Relaxed surfaces of CuFe3Al4 (P4/mmm)

Miller indices refer to the conventional cell with roughly a = 6.0 Å, c = 2.8 Å. A slab's termination, or an adsorbate's site, needn't be the most stable one. Unless it was free, the lattice is the bulk crystal's, which may come from another functional.

A (201) slab (24 Al, 6 Cu and 18 Fe atoms), relaxed in RPBE with the first 16 atoms held:
48
Lattice="5.9182 0 0 0 8.2527 0 0 0 24.5461" pbc="T T F"
Al 1.48 0.151 11.195
Al 4.439 0.151 11.195
Fe 0 2.204 11.276
Fe 2.959 2.204 11.276
Fe 0 6.33 11.276
Fe 2.959 6.33 11.276
Al 1.48 4.257 11.357
Al 4.439 4.257 11.357
Cu 0 0.187 13.339
Cu 2.959 0.187 13.339
Al 1.48 2.331 13.327
Al 4.439 2.331 13.327
Fe 0 4.314 13.339
Fe 2.959 4.314 13.339
Al 1.48 6.296 13.351
Al 4.439 6.296 13.351
Al 1.48 3.978 6.925
Al 4.439 3.978 6.925
Al 1.48 8.038 6.987
Al 4.439 8.038 6.987
Fe 0 6.008 7.194
Fe 2.959 6.008 7.194
Fe 0 1.86 7.291
Fe 2.959 1.86 7.291
Fe 0 0.145 9.093
Fe 2.959 0.145 9.093
Cu 0 4.236 9.198
Cu 2.959 4.236 9.198
Al 1.48 6.344 9.236
Al 4.439 6.344 9.236
Al 1.48 2.138 9.296
Al 4.439 2.138 9.296
Al 1.48 0.199 15.392
Al 4.439 0.199 15.392
Al 1.48 4.399 15.356
Al 4.439 4.399 15.356
Fe 0 6.451 15.376
Fe 2.959 6.451 15.376
Fe 0 2.254 15.5
Fe 2.959 2.254 15.5
Fe 0 0.534 17.36
Fe 2.959 0.534 17.36
Al 1.48 6.693 17.443
Al 4.439 6.693 17.443
Cu 0 4.579 17.486
Cu 2.959 4.579 17.486
Al 1.48 2.507 17.675
Al 4.439 2.507 17.675
